Relaxed surfaces of SrSO4 (I41/amd)

Miller indices refer to the conventional cell with roughly a = 7.2 Å, c = 6.5 Å. A slab's termination, or an adsorbate's site, needn't be the most stable one. Unless it was free, the lattice is the bulk crystal's, which may come from another functional.

A (100) slab (24 O, 6 S and 6 Sr atoms), relaxed in r2SCAN:
36
Lattice="6.3749 0 0 0 7.2698 0 0 0 25.0489" pbc="T T F"
O 0.013 1.817 7.706
O 6.362 5.452 7.706
O 4.573 0.636 8.837
S 5.485 1.817 8.85
O 4.573 2.999 8.837
O 1.802 4.271 8.837
S 0.89 5.452 8.85
O 1.802 6.634 8.837
Sr 2.255 1.817 8.935
Sr 4.12 5.452 8.935
O 6.315 1.817 10.091
O 0.06 5.452 10.091
O 3.054 1.817 11.336
O 3.321 5.452 11.336
O 4.822 0.626 12.524
Sr 0.744 1.817 12.524
S 3.94 1.817 12.524
O 4.822 3.009 12.524
O 1.553 4.261 12.524
S 2.435 5.452 12.524
Sr 5.631 5.452 12.524
O 1.553 6.643 12.524
O 3.054 1.817 13.713
O 3.321 5.452 13.713
O 6.315 1.817 14.958
O 0.06 5.452 14.958
Sr 2.255 1.817 16.113
Sr 4.12 5.452 16.113
O 4.573 0.636 16.212
S 5.485 1.817 16.199
O 4.573 2.999 16.212
O 1.802 4.271 16.212
S 0.89 5.452 16.199
O 1.802 6.634 16.212
O 0.013 1.817 17.343
O 6.362 5.452 17.343

A (310) slab (40 O, 10 S and 10 Sr atoms), relaxed in r2SCAN:
60
Lattice="6.3749 0 0 -3.1875 11.4945 0 0 0 28.0021" pbc="T T F"
O 2.943 10.66 7.716
O 1.626 0.568 8.445
S -2.491 10.979 8.797
O 3.094 7.155 8.902
Sr 0.698 10.944 8.903
O -1.629 9.799 9.153
O 1.269 8.621 9.612
O 3.198 3.581 9.93
S 2.192 7.507 9.991
O 3.033 11.358 9.979
Sr -1.042 7.526 10.084
O 1.289 6.371 10.34
O -1.386 5.097 10.61
S 4.092 3.977 11.015
Sr 0.942 4.005 11.065
O 3.26 0.171 11.176
O 3.021 7.89 11.172
O 5.009 2.864 11.396
O 1.507 1.697 11.915
O 3.25 4.389 12.176
S 2.38 0.568 12.302
Sr 5.573 0.57 12.286
O -0.172 8.28 12.367
O -1.692 10.942 12.693
O 1.596 9.774 13.142
O 3.272 0.96 13.415
O 0.172 4.794 13.367
S 0.714 8.638 13.501
Sr 3.895 8.646 13.51
O 1.601 7.506 13.865
O -1.601 6.287 14.137
Sr 2.48 5.148 14.492
S -0.714 5.155 14.501
O -0.085 1.338 14.587
O -0.172 9 14.636
O 4.779 4.02 14.86
O 1.692 2.852 15.309
O 0.172 5.513 15.635
S 0.807 1.731 15.7
Sr 3.99 1.728 15.716
O 3.125 9.404 15.826
O 1.68 0.602 16.088
O 1.366 10.929 16.606
O -0.072 2.127 16.826
O 3.354 5.903 16.83
Sr -0.942 9.788 16.938
S 2.283 9.816 16.987
O 1.386 8.696 17.392
O -1.289 7.422 17.662
Sr 1.042 6.267 17.918
O 3.341 2.435 18.024
S 4.183 6.287 18.012
O 3.177 10.213 18.072
O -1.269 5.172 18.39
O 1.629 3.994 18.849
Sr -0.698 2.85 19.099
O 3.281 6.639 19.1
S 2.491 2.814 19.205
O 1.561 1.731 19.557
O 3.432 3.133 20.286

A (110) slab (16 O, 4 S and 4 Sr atoms), relaxed in r2SCAN:
24
Lattice="6.0485 0 0 -2.6891 5.4179 0 0 0 24.7931" pbc="T T F"
O 4.207 2.851 7.673
O -2.192 5.275 7.673
S -2.017 4.063 8.486
Sr 2.352 1.354 8.6
O 2.824 3.807 9.347
O -0.809 4.32 9.347
O 4.19 1.058 10.282
O 0.514 1.651 10.282
S -0.672 1.354 11.12
Sr 1.007 4.063 11.107
O 5.617 0.16 11.96
O -0.913 2.549 11.96
O 2.593 0.16 12.833
O 2.111 2.549 12.833
S 2.352 1.354 13.673
Sr -2.017 4.063 13.686
O 1.166 1.058 14.511
O 3.538 1.651 14.511
O -0.2 3.807 15.446
O 2.215 4.32 15.446
Sr -0.672 1.354 16.193
S 1.007 4.063 16.308
O 1.183 2.851 17.121
O 0.832 5.275 17.121
